Relaxed crystal structures

Rb2Ge2O3 (R-3m), relaxed in HSE06:
{"group": "R-3m", "cell": {"a": 5.763, "c": 15.325}, "sites": [["Rb", "3a", 0, 0, 0], ["Rb", "3b", 0, 0, 0.5], ["Ge", "6c", 0, 0, 0.2247], ["O", "9d", 0.5, 0, 0.5]]}

RbNaSn2O3 (R32), relaxed in HSE06:
{"group": "R32", "cell": {"a": 5.801, "c": 15.365}, "sites": [["Rb", "3a", 0, 0, 0], ["Na", "3b", 0, 0, 0.5], ["Sn", "6c", 0, 0, 0.2337], ["O", "9e", 0.3968, 0, 0.5]]}

RbNaPb2O3 (R32), relaxed in HSE06:
{"group": "R32", "cell": {"a": 6.002, "c": 14.909}, "sites": [["Rb", "3a", 0, 0, 0], ["Na", "3b", 0, 0, 0.5], ["Pb", "6c", 0, 0, 0.2402], ["O", "9e", 0.3803, 0, 0.5]]}

RbKSn2O3 (R-3m), relaxed in HSE06:
{"group": "R-3m", "cell": {"a": 6.11, "c": 14.67}, "sites": [["K", "3a", 0, 0, 0], ["Rb", "3b", 0, 0, 0.5], ["Sn", "6c", 0, 0, 0.2372], ["O", "9d", 0.5, 0, 0.5]]}

RbLa2SbO2 (P-3m1), relaxed in HSE06:
{"group": "P-3m1", "cell": {"a": 4.013, "c": 10.508}, "sites": [["Rb", "1a", 0, 0, 0], ["Sb", "1b", 0, 0, 0.5], ["La", "2d", "1/3", "2/3", 0.7042], ["O", "2d", "1/3", "2/3", 0.1968]]}
